Relaxed point defects in Cu2In2MgS5 (C2221)

Each is one defect in a periodic cell, named by the atoms that it adds and removes. Nearby atoms may have rearranged, and its site needn't be the most stable one. Unless it was free, the lattice is the bulk crystal's, which may come from another functional.

One S vacancy (Cu16In16Mg8S39, charge -2), relaxed in r2SCAN+rVV10:
79
Lattice="0 11.0832 0 0 5.5416 -11.0491 -13.8769 2.7708 5.5245" pbc="T T T"
S -2.749 6.966 -9.791
S -2.52 12.268 -9.719
S -0.008 15.086 -9.682
In -1.365 5.527 -8.279
In -0.733 10.353 -8.298
Mg -6.944 11.103 -8.283
In -3.936 13.68 -8.342
Mg -6.881 16.596 -8.298
In -4.099 8.39 -8.22
S -0.049 12.619 -6.951
S -8.362 15.214 -6.971
S -0.039 7.077 -6.85
S -8.371 9.663 -6.942
S -5.511 12.433 -6.853
S -5.519 6.876 -6.84
S -2.769 15.237 -6.76
S -2.808 9.754 -6.691
In -9.814 11.164 -5.56
Cu -4.151 5.542 -5.541
In -12.497 8.335 -5.487
Mg -6.968 8.304 -5.51
Cu -1.442 8.352 -5.502
Cu -4.199 11.104 -5.499
Cu -1.387 13.834 -5.549
Mg -6.939 13.881 -5.54
In -9.859 16.555 -5.493
In -12.966 13.446 -5.442
S -2.772 6.911 -4.297
S -2.775 12.477 -4.285
S -5.534 9.752 -4.172
S -5.526 15.334 -4.197
S -0.028 3.985 -4.131
S -8.448 7.016 -4.077
S -8.369 12.563 -4.083
S -11.254 15.162 -4.082
S -11.243 9.86 -3.949
Mg -6.966 5.595 -2.763
Cu -9.826 8.405 -2.792
Mg -6.959 11.107 -2.76
In -1.37 11.07 -2.774
Cu -9.78 13.946 -2.846
In -4.12 13.882 -2.755
Cu -12.505 16.574 -2.774
In -1.315 5.616 -2.741
In -4.088 8.322 -2.75
Cu -12.587 11.214 -2.562
S -11.152 6.951 -1.563
S -8.376 4.106 -1.462
S -11.088 12.552 -1.518
S -8.375 9.638 -1.446
S -5.476 6.857 -1.305
S -5.507 12.409 -1.302
S -2.772 4.218 -1.234
S -2.734 9.706 -1.196
Cu -1.584 2.577 -0.289
Mg -6.938 2.8 0.002
In -9.767 5.579 -0.026
Cu -1.392 8.213 0.006
In -12.517 8.297 0.026
Mg -6.89 8.34 -0.007
In -9.757 11.119 -0.004
Cu -4.129 11.091 0.022
In -12.536 13.967 -0.025
Cu -4.079 5.627 0.1
S -5.508 4.243 1.318
S -13.86 12.345 1.345
S -8.346 7.015 1.409
S -5.416 9.701 1.355
S -11.086 4.173 1.532
S -11.116 9.723 1.519
S -8.331 12.532 1.46
Cu -9.702 8.357 2.728
Cu -12.465 11.144 2.737
Cu -9.706 2.79 2.764
Cu -12.434 5.607 2.752
S -11.076 6.998 3.935
S -11.109 12.524 4.001
S -13.833 4.325 4.103
S -13.839 9.935 4.079

One S vacancy (Cu16In16Mg8S39, charge -1, atomic moments summing to 0.7 μB), relaxed in r2SCAN+rVV10:
79
Lattice="0 11.0832 0 0 5.5416 -11.0491 -13.8769 2.7708 5.5245" pbc="T T T"
S -2.785 6.929 -9.785
S -2.568 12.299 -9.744
S -0.009 15.079 -9.678
In -0.864 10.562 -8.463
In -1.372 5.525 -8.287
In -3.969 13.709 -8.323
Mg -6.886 16.606 -8.302
In -4.096 8.387 -8.224
S -8.381 9.656 -6.954
S -0.04 12.588 -6.959
S -8.364 15.204 -6.977
S -0.051 7.118 -6.896
S -5.504 12.411 -6.85
S -5.506 6.878 -6.838
S -2.728 9.761 -6.753
S -2.759 15.237 -6.757
In -9.795 11.146 -5.554
Cu -1.38 13.818 -5.561
Cu -4.14 5.541 -5.534
In -12.507 8.327 -5.496
Mg -6.945 8.324 -5.518
Cu -1.441 8.354 -5.494
Cu -4.144 11.092 -5.533
Mg -6.932 13.874 -5.542
In -9.801 16.606 -5.514
In -12.771 13.605 -5.29
S -2.751 6.907 -4.286
S -2.757 12.472 -4.294
S -0.014 3.997 -4.17
S -5.49 9.761 -4.195
S -5.519 15.329 -4.2
S -8.416 7.037 -4.076
S -8.365 12.554 -4.084
S -11.224 9.83 -3.969
S -11.159 15.234 -4.021
Mg -6.959 5.588 -2.763
Cu -9.811 8.4 -2.787
Mg -6.941 11.09 -2.772
In -1.384 11.068 -2.765
Cu -9.733 13.924 -2.809
In -4.121 13.866 -2.766
Cu -12.516 16.594 -2.76
In -1.313 5.577 -2.743
In -4.095 8.307 -2.746
Cu -12.549 11.194 -2.611
S -11.152 6.964 -1.562
S -11.113 12.562 -1.529
S -8.368 4.118 -1.439
S -8.378 9.646 -1.445
S -5.49 6.859 -1.295
S -5.503 12.4 -1.311
S -2.768 4.199 -1.23
S -2.732 9.686 -1.197
Cu -1.659 2.491 -0.316
Mg -6.934 2.785 0.001
In -9.782 5.582 -0.019
Cu -1.379 8.223 0.005
In -12.52 8.335 -0.008
Mg -6.924 8.327 0.009
In -9.774 11.114 -0.012
Cu -4.145 11.065 0.009
In -12.545 13.941 0.004
Cu -4.105 5.601 0.083
S -5.511 4.234 1.324
S -8.39 7.021 1.445
S -5.436 9.696 1.351
S -13.865 12.324 1.38
S -8.354 12.529 1.45
S -11.106 4.178 1.541
S -11.136 9.726 1.522
Cu -12.453 5.611 2.742
Cu -9.722 2.784 2.759
Mg -6.953 5.561 2.759
Cu -9.763 8.347 2.775
Cu -12.491 11.107 2.781
S -11.15 6.997 4.005
S -11.122 12.515 3.997
S -13.844 4.328 4.107
S -13.822 9.849 4.148

One Mg vacancy (Cu16In16Mg7S40, charge -2), relaxed in r2SCAN+rVV10:
79
Lattice="0 11.0832 0 0 5.5416 -11.0491 -13.8769 2.7708 5.5245" pbc="T T T"
S -2.767 6.944 -9.81
S -2.75 12.471 -9.826
In -1.388 5.548 -8.301
In -1.394 11.063 -8.289
In -4.142 13.854 -8.29
In -4.208 8.247 -8.197
Mg -6.968 11.003 -8.23
Mg -6.908 16.683 -8.214
S -8.384 15.179 -6.972
S -0.002 7.082 -6.906
S -8.297 9.539 -6.909
S -0.003 12.615 -6.914
S -5.502 12.397 -6.839
S -2.749 15.236 -6.759
S -5.577 6.914 -6.749
S -2.764 9.708 -6.749
Cu -4.183 5.56 -5.591
In -9.665 10.994 -5.583
In -12.46 8.311 -5.528
Cu -1.401 8.312 -5.524
Cu -4.179 11.059 -5.456
In -12.453 13.852 -5.526
Mg -6.95 13.852 -5.529
Cu -1.378 13.854 -5.526
In -9.664 16.715 -5.469
S -2.765 6.911 -4.304
S -5.573 9.701 -4.303
S -2.748 12.467 -4.297
S -13.869 12.323 -4.154
S -5.503 15.304 -4.214
S -0.001 4.007 -4.141
S -8.296 7.087 -4.144
S -0.002 9.542 -4.145
S -8.381 12.528 -4.08
S -13.872 17.863 -4.15
S -11.118 9.706 -3.987
S -11.107 15.258 -4.001
In -4.206 8.372 -2.856
Mg -6.968 5.621 -2.827
In -1.394 5.556 -2.764
Cu -9.713 8.257 -2.819
Mg -6.905 11.019 -2.842
Cu -12.497 11.085 -2.769
In -1.388 11.073 -2.751
In -4.141 13.847 -2.764
Cu -9.736 13.865 -2.767
Cu -12.496 16.622 -2.767
S -8.349 4.105 -1.462
S -11.119 6.928 -1.542
S -8.373 9.616 -1.457
S -11.117 12.469 -1.536
S -5.487 6.86 -1.326
S -5.521 12.378 -1.328
S -2.751 4.148 -1.228
S -2.766 9.676 -1.242
Mg -6.926 2.776 0
Cu -1.379 2.765 0.005
In -9.739 5.542 -0.003
Cu -4.137 5.539 -0.002
In -12.491 8.31 -0.006
Mg -6.926 8.304 -0.01
Cu -1.379 8.317 -0.004
In -9.718 11.083 -0.003
Cu -4.133 11.081 -0.002
In -12.494 13.854 -0.002
S -5.488 4.216 1.321
S -5.522 9.782 1.323
S -11.12 4.152 1.533
S -8.349 6.979 1.457
S -11.117 9.696 1.529
S -8.372 12.549 1.451
Cu -9.711 2.831 2.814
Cu -12.496 5.54 2.762
Cu -9.737 8.302 2.765
Cu -12.498 11.079 2.764
S -11.109 6.905 3.995
S -11.118 12.458 3.98
S -13.873 4.301 4.146
S -13.869 9.841 4.151

One In vacancy (Cu16In15Mg8S40, charge -3), loosely relaxed in r2SCAN+rVV10:
79
Lattice="0 11.0832 0 0 5.5416 -11.0491 -13.8769 2.7708 5.5245" pbc="T T T"
S -2.727 6.925 -9.833
S -2.757 12.46 -9.827
S 0.001 9.541 -9.671
In -1.211 5.454 -8.436
In -4.077 8.28 -8.294
Mg -6.952 11.079 -8.264
In -1.336 11.095 -8.296
In -4.076 13.872 -8.275
S -8.384 9.642 -6.967
S -0.027 7.091 -6.925
S -8.391 15.211 -6.939
S -5.513 6.864 -6.841
S -2.754 9.715 -6.76
S -5.5 12.419 -6.84
S -2.712 15.28 -6.782
In -9.916 16.759 -5.607
Cu -4.133 5.526 -5.544
Mg -6.98 8.309 -5.527
Cu -1.388 8.312 -5.523
Cu -4.135 11.091 -5.513
In -12.478 13.852 -5.527
Mg -6.983 13.85 -5.528
Cu -1.385 13.854 -5.526
In -9.917 10.945 -5.44
S -2.754 6.903 -4.298
S -2.711 12.421 -4.278
S -13.745 17.905 -4.272
S -5.511 9.752 -4.212
S -5.499 15.28 -4.216
S -8.383 6.979 -4.082
S -0.022 9.53 -4.128
S -8.39 12.492 -4.111
S -11.257 9.568 -4.05
S -11.106 15.235 -3.988
Mg -6.952 5.537 -2.792
In -1.336 5.525 -2.758
In -4.076 8.332 -2.76
Cu -9.795 8.376 -2.821
Cu -12.45 11.023 -2.817
Mg -6.962 11.081 -2.774
Cu -9.734 13.83 -2.775
In -4.073 13.827 -2.782
Cu -12.551 16.653 -2.828
In -1.208 11.166 -2.621
S -11.118 6.919 -1.564
S -11.144 12.474 -1.537
S -8.364 4.087 -1.445
S -8.372 9.627 -1.437
S -13.857 15.399 -1.371
S -5.509 6.865 -1.336
S -5.501 12.393 -1.331
S -2.762 4.163 -1.23
S -2.725 9.692 -1.228
Cu -1.325 2.738 -0.074
In -12.509 8.321 -0.052
In -9.795 5.539 0
Cu -4.149 5.541 -0.003
Mg -6.933 8.314 0
In -9.785 11.082 -0.001
Cu -4.11 11.078 -0.007
In -12.508 13.842 0.041
Mg -6.93 13.848 -0.006
Cu -1.318 8.343 0.072
S -5.505 4.213 1.332
S -5.501 9.769 1.324
S -13.855 6.766 1.366
S -8.363 6.992 1.443
S -8.371 12.538 1.433
S -11.142 9.681 1.529
S -11.12 4.156 1.559
Cu -9.792 2.71 2.823
Cu -12.55 5.503 2.82
Cu -9.735 8.329 2.779
Cu -12.441 11.13 2.808
Mg -6.965 11.08 2.77
S -11.108 6.924 3.986
S -11.254 12.587 4.041
S -13.874 9.85 4.141
S -13.753 4.263 4.266

One In vacancy (Cu16In15Mg8S40, charge -2, atomic moments summing to 0.9 μB), loosely relaxed in r2SCAN+rVV10:
79
Lattice="0 11.0832 0 0 5.5416 -11.0491 -13.8769 2.7708 5.5245" pbc="T T T"
S -2.724 6.923 -9.835
S -2.753 12.461 -9.828
In -1.228 5.445 -8.435
In -4.08 8.279 -8.294
Mg -6.951 11.079 -8.263
In -1.346 11.092 -8.297
In -4.085 13.87 -8.274
S -8.39 9.632 -6.971
S -0.027 7.082 -6.923
S -8.403 15.218 -6.936
S -5.509 6.861 -6.841
S -2.752 9.713 -6.757
S -5.503 12.419 -6.837
S -2.71 15.274 -6.782
In -9.909 16.762 -5.596
Cu -4.13 5.523 -5.545
Mg -6.968 8.31 -5.527
Cu -1.383 8.313 -5.524
In -9.911 10.94 -5.451
Cu -4.131 11.094 -5.513
Mg -6.988 13.85 -5.527
In -12.469 13.852 -5.527
Cu -1.377 13.854 -5.528
S -2.752 6.904 -4.301
S -2.71 12.428 -4.28
S -13.74 17.911 -4.277
S -5.506 9.755 -4.211
S -5.502 15.283 -4.219
S -8.39 6.99 -4.079
S -0.022 9.538 -4.128
S -13.869 12.309 -4.149
S -8.403 12.484 -4.115
S -11.26 9.569 -4.034
S -11.11 15.242 -3.986
Mg -6.951 5.539 -2.792
In -1.346 5.527 -2.76
In -4.078 8.332 -2.759
Cu -9.791 8.387 -2.817
Cu -12.45 11.029 -2.799
Mg -6.961 11.082 -2.776
Cu -9.73 13.837 -2.782
In -4.085 13.828 -2.785
Cu -12.546 16.673 -2.828
In -1.228 11.176 -2.624
S -11.124 6.925 -1.553
S -11.137 12.472 -1.547
S -8.368 4.086 -1.449
S -8.378 9.625 -1.434
S -13.856 15.402 -1.383
S -5.504 6.861 -1.336
S -5.503 12.393 -1.328
S -2.756 4.158 -1.231
S -2.72 9.694 -1.225
Cu -1.321 2.737 -0.074
Mg -6.926 2.771 -0.005
In -9.784 5.54 -0.001
Cu -4.143 5.539 -0.004
In -12.515 8.319 -0.035
Mg -6.928 8.309 0.002
In -9.782 11.084 0.001
Cu -4.109 11.079 -0.007
In -12.515 13.843 0.025
Cu -1.315 8.342 0.071
S -5.501 4.217 1.334
S -5.502 9.77 1.323
S -13.856 6.759 1.376
S -8.368 6.994 1.447
S -8.378 12.543 1.435
S -11.125 4.151 1.547
S -11.136 9.685 1.541
Cu -9.789 2.699 2.82
Cu -12.546 5.485 2.82
Cu -9.732 8.323 2.785
Cu -12.443 11.125 2.794
Mg -6.963 11.079 2.772
S -11.112 6.915 3.984
S -11.256 12.586 4.024
S -13.868 9.849 4.143
S -13.747 4.256 4.269

One interstitial S atom (Cu16In16Mg8S41, charge -2), loosely relaxed in r2SCAN+rVV10:
81
Lattice="0 11.0832 0 0 5.5416 -11.0491 -13.8769 2.7708 5.5245" pbc="T T T"
S -2.7 6.797 -9.785
S -2.74 12.478 -9.808
S -0.082 9.515 -9.633
In -1.332 5.432 -8.252
In -4.163 13.853 -8.307
In -1.405 11.094 -8.242
In -3.956 8.162 -8.127
S -8.297 9.603 -7.065
S -5.563 12.393 -6.907
S -5.495 6.773 -6.777
S -8.379 15.306 -6.847
S -2.78 15.195 -6.733
S -2.677 9.701 -6.643
In -9.759 11.018 -5.672
Cu -4.152 11.141 -5.591
In -12.509 8.303 -5.517
Mg -6.915 8.305 -5.519
Cu -1.246 8.306 -5.513
In -12.629 13.845 -5.51
Mg -6.957 13.848 -5.518
Cu -1.372 13.846 -5.514
Cu -4.148 5.466 -5.441
In -9.762 16.675 -5.362
S -2.673 6.904 -4.387
S -5.494 9.832 -4.253
S -2.78 12.494 -4.298
S -8.377 12.39 -4.186
S -5.563 15.297 -4.126
S -13.838 17.799 -4.146
S -8.3 7.009 -3.971
S -11.094 9.677 -4.028
S -11.23 15.191 -4.021
Cu -9.974 13.538 -3.027
In -3.953 8.441 -2.908
In -1.403 5.511 -2.786
Cu -12.566 10.973 -2.842
In -1.334 11.174 -2.78
Cu -9.735 8.331 -2.731
Mg -6.946 11.055 -2.717
In -4.163 13.838 -2.726
Cu -12.472 16.616 -2.706
Mg -6.996 5.46 -2.491
S -8.713 14.839 -1.765
S -11.224 12.313 -1.561
S -11.087 6.908 -1.508
S -5.219 7.019 -1.491
S -0.079 7.088 -1.396
S -8.334 9.57 -1.38
S -13.851 9.771 -1.384
S -13.863 15.383 -1.351
S -5.564 12.442 -1.258
S -2.739 4.126 -1.221
S -2.698 9.806 -1.245
Mg -6.999 3.036 -0.068
Cu -1.423 2.707 0.018
In -9.585 5.539 0.011
S -7.108 5.542 0.007
Cu -4.117 5.528 0.012
In -12.415 8.3 0.041
Cu -1.42 8.35 0.001
In -9.722 11.074 0.007
Cu -4.193 11.074 0.006
In -12.413 13.849 -0.023
Mg -6.995 8.039 0.08
S -5.562 9.71 1.276
S -13.861 6.763 1.372
S -13.849 12.378 1.404
S -8.333 12.581 1.393
S -5.227 4.046 1.507
S -11.085 4.16 1.523
S -11.224 9.837 1.573
S -8.717 7.319 1.782
Mg -6.998 5.614 2.505
Cu -9.732 2.741 2.743
Cu -12.467 5.532 2.727
Mg -6.947 11.098 2.732
Cu -12.563 11.174 2.865
Cu -9.982 8.617 3.049
S -11.234 6.962 4.041
S -11.092 12.476 4.041
S -13.839 4.347 4.163

One interstitial S atom (Cu16In16Mg8S41, charge -1, atomic moments summing to 0.8 μB), loosely relaxed in r2SCAN+rVV10:
81
Lattice="0 11.0832 0 0 5.5416 -11.0491 -13.8769 2.7708 5.5245" pbc="T T T"
S -2.709 6.821 -9.797
S -2.733 12.476 -9.814
S -0.061 9.517 -9.639
In -1.347 5.452 -8.261
In -1.402 11.09 -8.252
In -4.146 13.851 -8.304
In -3.977 8.2 -8.167
S -8.303 9.595 -7.057
S -5.543 12.388 -6.897
S -5.481 6.795 -6.794
S -8.352 15.306 -6.844
S -2.684 9.699 -6.662
S -2.772 15.205 -6.734
In -9.751 11.003 -5.658
Cu -4.143 11.126 -5.576
Cu -4.145 5.479 -5.454
In -12.516 8.303 -5.516
Mg -6.9 8.306 -5.518
Cu -1.27 8.304 -5.514
In -12.62 13.846 -5.511
Mg -6.922 13.85 -5.513
Cu -1.376 13.846 -5.515
In -9.752 16.689 -5.369
S -2.681 6.901 -4.37
S -2.769 12.483 -4.297
S -5.479 9.81 -4.236
S -8.351 12.386 -4.193
S -5.545 15.308 -4.126
S -13.846 17.806 -4.143
S -8.301 7.016 -3.976
S -11.101 9.682 -4.026
S -11.207 15.196 -4.011
Cu -9.946 13.537 -3.039
In -3.975 8.399 -2.87
In -1.398 5.511 -2.78
Cu -12.542 11.004 -2.824
In -1.346 11.146 -2.774
Cu -9.735 8.335 -2.744
Mg -6.92 11.054 -2.717
In -4.148 13.835 -2.729
Cu -12.486 16.609 -2.721
Mg -6.99 5.477 -2.521
S -8.658 14.822 -1.778
S -11.111 6.928 -1.534
S -11.196 12.344 -1.545
S -5.262 6.974 -1.439
S -0.057 7.086 -1.395
S -8.336 9.578 -1.399
S -13.856 9.794 -1.392
S -13.867 15.381 -1.353
S -5.551 12.444 -1.257
S -2.731 4.126 -1.22
S -2.709 9.781 -1.236
Cu -1.409 2.716 0.018
Mg -6.991 3.002 -0.045
In -9.733 5.523 -0.007
Cu -4.114 5.528 0.009
S -7.328 5.563 0.034
In -12.456 8.305 0.025
Cu -1.408 8.342 -0.002
In -9.695 11.082 0.001
Cu -4.184 11.076 0.003
In -12.455 13.837 -0.013
Mg -6.991 8.087 0.065
S -5.546 9.712 1.277
S -13.863 6.762 1.371
S -13.849 12.344 1.411
S -8.334 12.577 1.409
S -11.111 4.141 1.543
S -5.267 4.092 1.462
S -11.193 9.808 1.546
S -8.678 7.344 1.799
Mg -6.992 5.604 2.555
Cu -12.482 5.537 2.742
Mg -6.922 11.102 2.729
Cu -9.733 2.737 2.754
Cu -12.527 11.138 2.845
Cu -9.964 8.627 3.064
S -11.21 6.952 4.032
S -11.094 12.471 4.041
S -13.846 4.335 4.157

One interstitial Mg atom (Cu16In16Mg9S40, charge +1, atomic moments summing to 0.7 μB), relaxed in r2SCAN+rVV10:
81
Lattice="0 11.0832 0 0 5.5416 -11.0491 -13.8769 2.7708 5.5245" pbc="T T T"
S -2.789 12.474 -9.852
S -2.743 6.926 -9.823
S -0.004 9.535 -9.651
S -0.005 15.088 -9.686
In -1.377 5.533 -8.293
In -1.435 11.081 -8.333
In -4.101 13.856 -8.27
In -4.076 8.289 -8.247
Mg -6.909 11.075 -8.248
Mg -6.917 16.605 -8.244
S -8.372 9.619 -6.972
S -0.105 12.698 -6.987
S -8.383 15.18 -6.963
S -0.037 7.107 -6.895
S -5.516 6.865 -6.83
S -5.49 12.406 -6.819
S -2.746 9.71 -6.73
S -2.772 15.271 -6.742
Cu -4.175 5.531 -5.518
In -12.503 8.32 -5.52
Mg -6.944 8.303 -5.508
Cu -1.437 8.286 -5.504
In -9.758 11.077 -5.516
Cu -4.144 11.075 -5.518
In -12.502 13.83 -5.514
Mg -6.943 13.846 -5.528
Cu -1.435 13.864 -5.526
In -9.776 16.617 -5.516
S -2.775 6.877 -4.294
S -2.746 12.438 -4.305
S -5.493 9.744 -4.218
S -5.517 15.282 -4.204
S -0.036 3.961 -4.139
S -8.383 6.971 -4.07
S -8.368 12.53 -4.062
S -0.103 9.45 -4.044
S -11.127 9.709 -3.975
S -11.13 15.226 -3.968
Mg -6.918 5.544 -2.79
Cu -9.765 8.297 -2.793
In -4.105 8.294 -2.766
Cu -12.542 11.044 -2.778
Mg -6.913 11.071 -2.785
Cu -9.75 13.838 -2.784
In -4.076 13.856 -2.787
Cu -12.52 16.62 -2.795
In -1.377 5.535 -2.742
In -1.431 11.072 -2.7
S -11.197 6.977 -1.582
S -8.281 9.507 -1.511
S -0.005 1.535 -1.378
S -11.129 12.434 -1.446
S -5.456 12.368 -1.355
S -8.365 4.113 -1.343
S -5.488 6.813 -1.328
S -0.007 7.063 -1.344
S -2.742 4.137 -1.213
S -2.786 9.674 -1.184
Mg -6.72 2.761 0.009
Cu -1.368 2.765 0.012
Cu -4.126 5.514 -0.014
In -12.601 8.303 0.005
Mg -6.82 8.304 0.008
Cu -1.386 8.305 0.011
In -9.763 10.76 -0.033
Cu -4.127 11.093 0.026
In -12.856 13.843 0.006
Mg -9.817 13.845 0.009
In -9.764 5.853 0.055
S -5.486 9.796 1.344
S -5.452 4.238 1.37
S -8.366 12.497 1.366
S -11.132 4.173 1.458
S -8.275 7.099 1.531
S -11.194 9.624 1.594
Cu -9.777 2.788 2.81
Cu -12.544 5.565 2.795
Cu -9.761 8.311 2.81
Cu -12.52 11.06 2.805
S -11.127 6.899 3.989
S -11.136 12.459 3.984

One interstitial In atom (Cu16In17Mg8S40, charge +3), loosely relaxed in r2SCAN+rVV10:
81
Lattice="0 11.0832 0 0 5.5416 -11.0491 -13.8769 2.7708 5.5245" pbc="T T T"
Cu -0.655 7.703 -10.44
S -2.773 6.933 -9.766
S -2.702 12.515 -9.788
In -4.2 13.917 -8.271
In -1.283 5.454 -8.212
In -4.226 8.269 -8.088
In -1.344 11.299 -8.038
S -8.363 9.628 -6.978
S -8.401 15.163 -7.021
S -0.001 7.078 -6.88
S -5.487 12.379 -6.851
S -5.594 6.806 -6.769
S -2.719 9.707 -6.743
S -2.765 15.24 -6.738
Mg -6.997 13.832 -5.594
In -12.382 13.945 -5.634
Cu -4.138 5.537 -5.521
In -12.39 8.225 -5.548
Mg -6.972 8.349 -5.473
Cu -1.342 8.359 -5.511
In -9.74 11.087 -5.535
Cu -4.115 11.071 -5.546
Cu -1.375 13.919 -5.492
In -9.694 16.629 -5.521
S -2.785 6.998 -4.38
S -2.693 12.44 -4.345
S -5.577 15.305 -4.3
S -5.489 9.794 -4.209
S -13.851 17.829 -4.157
S -13.849 12.494 -4.068
S -8.383 12.545 -4.088
S -8.375 7.01 -4.047
S -11.132 9.697 -4.005
S -11.099 15.246 -3.994
In -1.245 5.702 -2.957
In -4.248 13.735 -2.972
Mg -6.943 5.533 -2.762
Cu -9.741 8.345 -2.774
In -4.128 8.334 -2.758
Cu -12.564 11.028 -2.818
Mg -6.962 11.088 -2.774
Cu -9.755 13.836 -2.763
Cu -12.437 16.648 -2.791
In -1.369 11.077 -2.741
S -3.046 4.468 -1.705
S -11.082 6.933 -1.567
S -11.192 12.465 -1.601
S -8.408 9.672 -1.464
S -8.384 15.161 -1.472
S -0.007 7.126 -1.385
S -5.588 6.955 -1.292
S -5.482 12.399 -1.336
S -13.765 15.526 -1.289
S -2.744 9.707 -1.21
Mg -6.964 13.835 -0.055
In -9.732 5.541 -0.009
In -12.409 8.305 -0.022
Cu -1.369 8.335 -0.005
Mg -7.003 8.414 0.027
In -9.789 11.12 -0.036
Cu -4.111 11.112 -0.03
In -12.441 13.857 0.029
Cu -4.304 5.766 0.139
In -2.467 3.981 0.551
S -5.484 4.168 1.32
S -5.494 9.846 1.304
S -13.826 6.789 1.368
S -8.366 7.003 1.441
S -13.86 12.337 1.392
S -8.399 12.567 1.407
S -11.097 4.166 1.549
S -11.122 9.72 1.529
Cu -12.469 5.551 2.745
Cu -9.754 8.312 2.72
Mg -7.009 11.103 2.733
Cu -9.726 2.781 2.767
Mg -6.959 5.554 2.756
Cu -12.488 11.091 2.751
S -11.07 12.429 3.949
S -11.107 6.918 3.952
S -13.793 4.279 4.147

One interstitial In atom (Cu16In17Mg8S40, charge +1), loosely relaxed in r2SCAN+rVV10:
81
Lattice="0 11.0832 0 0 5.5416 -11.0491 -13.8769 2.7708 5.5245" pbc="T T T"
S -0.437 10.069 -10.129
S -2.873 6.864 -9.866
S -2.868 12.546 -9.836
S -0.018 14.933 -9.684
In -1.323 5.493 -8.311
In -4.15 8.313 -8.316
In -4.187 13.939 -8.29
Mg -6.958 16.644 -8.269
In -1.5 11.256 -8.232
S -8.356 9.622 -6.988
S -8.382 15.167 -6.975
S -5.496 12.396 -6.859
S -5.505 6.868 -6.847
S -2.707 9.65 -6.79
S -2.741 15.261 -6.765
In -12.423 14.03 -5.654
Cu -4.135 5.545 -5.559
Cu -4.131 11.023 -5.606
Mg -6.95 13.832 -5.564
In -12.532 8.176 -5.533
Mg -6.935 8.306 -5.527
Cu -1.376 8.313 -5.471
In -9.695 11.096 -5.549
Cu -1.396 13.862 -5.539
In -9.711 16.637 -5.504
S -2.778 12.443 -4.384
S -2.777 6.921 -4.323
S -5.547 15.324 -4.299
S -5.499 9.766 -4.244
S -0.043 3.925 -4.077
S -8.347 6.994 -4.051
S -8.357 12.532 -4.082
S -10.936 9.564 -4.027
In -13.744 10.526 -4
S -11.093 15.236 -3.98
In -4.2 13.822 -2.902
Mg -6.934 5.506 -2.774
In -1.393 5.556 -2.783
In -4.152 8.29 -2.789
Mg -6.942 11.049 -2.787
In -1.45 11.041 -2.845
Cu -9.73 13.833 -2.79
Cu -12.481 16.602 -2.757
Cu -9.692 8.259 -2.636
Cu -11.906 10.484 -2.154
S -0.036 1.455 -1.451
S -11.114 6.87 -1.495
S -0.018 7.17 -1.49
S -11.069 12.452 -1.513
S -8.365 15.132 -1.464
S -2.931 4.202 -1.373
S -8.347 9.631 -1.413
S -5.525 12.397 -1.379
S -13.86 15.411 -1.364
S -5.543 6.861 -1.337
S -2.786 9.684 -1.262
S -13.817 9.717 -1.11
Cu -1.717 2.632 -0.352
Cu -1.434 8.277 -0.051
Cu -4.215 11.046 -0.08
In -9.717 5.476 0.015
Cu -4.192 5.579 -0.004
Mg -6.947 8.281 0.02
In -12.504 13.839 -0.008
Mg -6.916 13.834 -0.021
In -9.7 11.069 0.069
In -12.399 8.159 0.19
S -5.512 4.226 1.29
S -5.569 9.804 1.294
S -13.863 12.312 1.365
S -11.13 4.125 1.537
S -8.382 6.968 1.46
S -8.358 12.572 1.467
S -11.067 9.683 1.604
Cu -12.451 11.123 2.721
Cu -9.74 2.782 2.771
Cu -12.5 5.483 2.776
Mg -6.923 5.532 2.752
Cu -9.737 8.256 2.813
S -11.153 6.884 4.001
S -11.087 12.454 3.98

One interstitial In atom (Cu16In17Mg8S40, charge +2, atomic moments summing to 0.8 μB), loosely relaxed in r2SCAN+rVV10:
81
Lattice="0 11.0832 0 0 5.5416 -11.0491 -13.8769 2.7708 5.5245" pbc="T T T"
S -0.377 10.045 -10.074
S -2.807 6.861 -9.819
S -2.853 12.536 -9.827
S -0.016 14.974 -9.682
In -1.401 5.399 -8.26
In -4.153 8.324 -8.294
In -4.218 13.902 -8.293
Mg -6.951 16.646 -8.269
In -1.506 11.258 -8.202
S -8.362 9.617 -6.989
S -8.374 15.156 -6.987
S -5.499 6.865 -6.839
S -2.717 9.66 -6.772
S -5.508 12.377 -6.848
S -0.001 6.96 -6.739
S -2.794 15.207 -6.717
In -12.392 14.034 -5.663
In -12.5 8.104 -5.612
Cu -4.133 11.035 -5.582
In -9.684 11.116 -5.571
Mg -6.95 13.83 -5.558
Cu -4.148 5.55 -5.53
Mg -6.926 8.317 -5.526
Cu -1.378 8.31 -5.482
Cu -1.389 13.848 -5.521
In -9.683 16.621 -5.505
S -2.776 12.447 -4.361
S -2.765 6.917 -4.314
S -5.56 15.328 -4.277
S -5.494 9.768 -4.229
S -0.041 3.951 -4.089
S -8.372 7.028 -4.052
S -11.026 9.582 -4.075
S -8.362 12.528 -4.075
In -13.731 10.516 -4.021
S -11.088 15.244 -3.979
In -4.205 13.831 -2.887
Mg -6.949 5.532 -2.767
In -1.398 5.554 -2.763
In -4.144 8.295 -2.784
In -1.452 11.04 -2.834
Mg -6.935 11.053 -2.774
Cu -9.731 13.833 -2.788
Cu -12.487 16.605 -2.774
Cu -9.743 8.29 -2.671
Cu -11.94 10.509 -2.183
S -11.13 6.879 -1.514
S -0.021 7.164 -1.465
S -11.073 12.448 -1.512
S -8.373 15.142 -1.466
S -8.366 9.626 -1.433
S -5.508 12.395 -1.357
S -13.854 15.42 -1.362
S -2.906 4.181 -1.345
S -5.526 6.86 -1.331
S -2.772 9.689 -1.246
Cu -1.678 2.614 -0.329
Cu -4.183 11.062 -0.058
In -9.719 5.494 0.01
Cu -4.18 5.57 -0.001
Mg -6.939 8.295 0.005
Cu -1.429 8.282 -0.033
In -12.505 13.841 -0.005
Mg -6.916 13.846 -0.027
In -12.416 8.179 0.146
In -9.686 11.074 0.069
S -5.501 4.221 1.294
S -5.551 9.812 1.294
S -8.375 6.98 1.449
S -13.87 12.314 1.365
S -11.13 4.132 1.53
S -8.347 12.573 1.461
S -11.088 9.681 1.573
Cu -9.733 2.786 2.75
Mg -6.931 5.527 2.744
Cu -12.475 11.1 2.709
Cu -12.502 5.498 2.756
Cu -9.738 8.27 2.788
S -11.054 12.409 3.933
S -11.146 6.894 3.981
S -13.87 4.233 4.094
